Relaxed crystal structures

PdAsSe (P213), relaxed in r2SCAN+rVV10:
{"group": "P2_13", "cell": {"a": 6.116}, "sites": [["Pd", "4a", 0.2426, 0.2426, 0.2426], ["As", "4a", 0.6342, 0.6342, 0.6342], ["Se", "4a", 0.8633, 0.8633, 0.8633]]}

ThAsSe (P4/nmm), relaxed in r2SCAN+rVV10:
{"group": "P4/nmm", "origin": 2, "cell": {"a": 4.13, "c": 8.489}, "sites": [["Th", "2c", 0.25, 0.25, 0.2632], ["As", "2a", 0.75, 0.25, 0], ["Se", "2c", 0.25, 0.25, 0.6309]]}

CuAsSe (Pnma), relaxed in r2SCAN+rVV10:
{"group": "Pnma", "cell": {"a": 11.708, "b": 3.899, "c": 5.551}, "sites": [["Cu", "4c", 0.1684, 0.25, 0.087], ["As", "4c", 0.016, 0.25, 0.3589], ["Se", "4c", 0.3327, 0.25, 0.3409]]}

NiAsSe (P213), relaxed in r2SCAN+rVV10:
{"group": "P2_13", "cell": {"a": 5.818}, "sites": [["Ni", "4a", 0.0038, 0.0038, 0.0038], ["As", "4a", 0.6224, 0.6224, 0.6224], ["Se", "4a", 0.3791, 0.3791, 0.3791]]}

TmAsSe (P4/nmm), relaxed in r2SCAN+rVV10:
{"group": "P4/nmm", "origin": 2, "cell": {"a": 3.837, "c": 8.58}, "sites": [["Tm", "2c", 0.25, 0.25, 0.2776], ["As", "2a", 0.75, 0.25, 0], ["Se", "2c", 0.25, 0.25, 0.6247]]}

PrAsSe (P4/nmm), relaxed in r2SCAN+rVV10:
{"group": "P4/nmm", "origin": 2, "cell": {"a": 4.013, "c": 9.079}, "sites": [["Pr", "2c", 0.25, 0.25, 0.2781], ["As", "2a", 0.75, 0.25, 0], ["Se", "2c", 0.25, 0.25, 0.6244]]}

SrAsBr (P4/nmm), relaxed in r2SCAN+rVV10:
{"group": "P4/nmm", "origin": 2, "cell": {"a": 4.062, "c": 9.617}, "sites": [["Sr", "2c", 0.25, 0.25, 0.2571], ["As", "2a", 0.75, 0.25, 0], ["Br", "2c", 0.25, 0.25, 0.6203]]}

Ni4As3Se5 (R3), relaxed in r2SCAN+rVV10:
{"group": "R3", "cell": {"a": 8.297, "c": 10.098}, "sites": [["Ni", "3a", 0, 0, 0], ["Ni", "9b", 0.0004, 0.4962, 0.996], ["As", "9b", 0.0886, 0.4169, 0.7892], ["Se", "3a", 0, 0, 0.3752], ["Se", "3a", 0, 0, 0.6163], ["Se", "9b", 0.008, 0.7549, 0.8699]]}

AgAsSe (Pnma), relaxed in r2SCAN+rVV10:
{"group": "Pnma", "cell": {"a": 12.335, "b": 3.944, "c": 6.188}, "sites": [["Ag", "4c", 0.1579, 0.25, 0.0788], ["As", "4c", 0.0121, 0.25, 0.3721], ["Se", "4c", 0.3404, 0.25, 0.2985]]}

Pd4As3Se5 (R3), relaxed in r2SCAN+rVV10:
{"group": "R3", "cell": {"a": 8.713, "c": 10.558}, "sites": [["Pd", "3a", 0, 0, 0], ["Pd", "9b", -0.0006, 0.4918, 0.0084], ["As", "9b", 0.0131, 0.2545, 0.879], ["Se", "3a", 0, 0, 0.393], ["Se", "3a", 0, 0, 0.6205], ["Se", "9b", 0.0921, 0.6839, 0.8029]]}

AgAsSe2 (R-3m), relaxed in r2SCAN+rVV10:
{"group": "R-3m", "cell": {"a": 3.876, "c": 19.454}, "sites": [["Ag", "3a", 0, 0, 0], ["As", "3b", 0, 0, 0.5], ["Se", "6c", 0, 0, 0.246]]}

AgAsSe2 (R-3m), relaxed in rev-vdW-DF2:
{"group": "R-3m", "cell": {"a": 3.908, "c": 19.424}, "sites": [["Ag", "3a", 0, 0, 0], ["As", "3b", 0, 0, 0.5], ["Se", "6c", 0, 0, 0.2469]]}

As3Se2 (R-3m), relaxed in r2SCAN+rVV10:
{"group": "R-3m", "cell": {"a": 3.667, "c": 28.909}, "sites": [["As", "3a", 0, 0, 0], ["As", "6c", 0, 0, 0.1896], ["Se", "6c", 0, 0, 0.3881]]}

AsSe2 (P-3m1), relaxed in r2SCAN+rVV10:
{"group": "P-3m1", "cell": {"a": 3.61, "c": 6.169}, "sites": [["As", "1a", 0, 0, 0], ["Se", "2d", "1/3", "2/3", 0.2537]]}

As5Se8 (F-43m), relaxed in r2SCAN+rVV10:
{"group": "F-43m", "cell": {"a": 11.023}, "sites": [["As", "4a", 0, 0, 0], ["As", "16e", 0.3859, 0.3859, 0.3859], ["Se", "16e", 0.1272, 0.1272, 0.1272], ["Se", "16e", 0.619, 0.619, 0.619]]}
